Relaxed crystal structures

NaCa3Mn4Te8 (R-3m), relaxed in r2SCAN:
{"group": "R-3m", "cell": {"a": 8.528, "c": 21.524}, "sites": [["Na", "3a", 0, 0, 0], ["Ca", "9e", 0.5, 0, 0], ["Mn", "3b", 0, 0, 0.5], ["Mn", "9d", 0.5, 0, 0.5], ["Te", "6c", 0, 0, 0.2427], ["Te", "18h", 0.4984, 0.5016, 0.2399]]}

NaCa6Mn7Te14 (R-3), relaxed in r2SCAN:
{"group": "R-3", "cell": {"a": 11.343, "c": 21.436}, "sites": [["Na", "3a", 0, 0, 0], ["Ca", "18f", 0.2827, 0.8576, -0.0005], ["Mn", "3b", 0, 0, 0.5], ["Mn", "18f", 0.2887, 0.8596, 0.5], ["Te", "6c", 0, 0, 0.2423], ["Te", "18f", 0.2849, 0.8558, 0.2423], ["Te", "18f", 0.7123, 0.1403, 0.24]]}

NaMnTe2 (R-3m), relaxed in r2SCAN:
{"group": "R-3m", "cell": {"a": 4.075, "c": 22.635}, "sites": [["Na", "3a", 0, 0, 0], ["Mn", "3b", 0, 0, 0.5], ["Te", "6c", 0, 0, 0.236]]}

Mn3GaSiTe6 (P31c), relaxed in r2SCAN:
{"group": "P31c", "cell": {"a": 7.081, "c": 14.158}, "sites": [["Mn", "2b", "1/3", "2/3", 0], ["Mn", "2b", "1/3", "2/3", 0.2553], ["Mn", "2b", "1/3", "2/3", 0.4985], ["Si", "2a", 0, 0, 0.0833], ["Ga", "2a", 0, 0, 0.9152], ["Te", "6c", 0.3435, -0.0049, 0.1291], ["Te", "6c", 0.642, 1.0014, 0.8749]]}

NaCa3Mn4Te8 (P-3m1), relaxed in r2SCAN:
{"group": "P-3m1", "cell": {"a": 8.476, "c": 7.259}, "sites": [["Na", "1a", 0, 0, 0], ["Ca", "3e", 0.5, 0, 0], ["Mn", "1b", 0, 0, 0.5], ["Mn", "3f", 0.5, 0, 0.5], ["Te", "2d", "1/3", "2/3", 0.2693], ["Te", "6i", 0.8323, 0.1677, 0.2822]]}

NaCa6Mn7Te14 (P-3), relaxed in r2SCAN:
{"group": "P-3", "cell": {"a": 11.269, "c": 7.225}, "sites": [["Na", "1a", 0, 0, 0], ["Ca", "6g", 0.2831, 0.8577, 0.0008], ["Mn", "1b", 0, 0, 0.5], ["Mn", "6g", 0.2843, 0.8579, 0.5001], ["Te", "2d", "1/3", "2/3", 0.2775], ["Te", "6g", 0.6179, 0.5226, 0.2735], ["Te", "6g", 0.0475, 0.8086, 0.2801]]}

Li7Mn4Te8 (P3m1), relaxed in r2SCAN:
{"group": "P3m1", "cell": {"a": 8.588, "c": 7.199}, "sites": [["Mn", "1a", 0, 0, 0], ["Mn", "3d", 0.4987, 0.5013, 0.0115], ["Te", "1b", "1/3", "2/3", 0.2224], ["Te", "3d", 0.835, 0.165, 0.2395], ["Te", "1c", "2/3", "1/3", 0.7867], ["Te", "3d", 0.1664, 0.8336, 0.7915], ["Li", "3d", 0.8342, 0.1658, 0.632], ["Li", "1c", "2/3", "1/3", 0.3892], ["Li", "3d", 0.1751, 0.8249, 0.4037]]}

CaMnTe2 (P4/nmm), relaxed in r2SCAN:
{"group": "P4/nmm", "origin": 2, "cell": {"a": 4.432, "c": 13.049}, "sites": [["Mn", "2a", 0.75, 0.25, 0], ["Te", "2c", 0.25, 0.25, 0.1223], ["Ca", "2c", 0.25, 0.25, 0.39], ["Te", "2c", 0.25, 0.25, 0.6325]]}

NaCa6Mn7Te14 (P2/c), relaxed in r2SCAN:
{"group": "P2/c", "cell": {"a": 9.912, "b": 13.055, "c": 13.975, "beta": 97.97}, "sites": [["Na", "2e", 0, 0.3964, 0.25], ["Ca", "4g", 0.4255, 0.3879, 0.3921], ["Ca", "4g", 0.8585, 0.3891, 0.5359], ["Ca", "4g", 0.2835, 0.3901, 0.6796], ["Mn", "2f", 0.5, -0.0003, 0.25], ["Mn", "4g", 0.9288, -0.0006, 0.3921], ["Mn", "4g", 0.3571, -0.0007, 0.536], ["Mn", "4g", 0.7872, 0, 0.6788], ["Te", "2e", 0, 0.1229, 0.25], ["Te", "4g", 0.4277, 0.1221, 0.3928], ["Te", "4g", 0.8572, 0.1225, 0.535], ["Te", "4g", 0.2863, 0.1226, 0.6786], ["Te", "2e", 0, 0.6429, 0.25], ["Te", "4g", 0.4293, 0.6308, 0.3929], ["Te", "4g", 0.8563, 0.6309, 0.5337], ["Te", "4g", 0.2886, 0.6317, 0.6773]]}
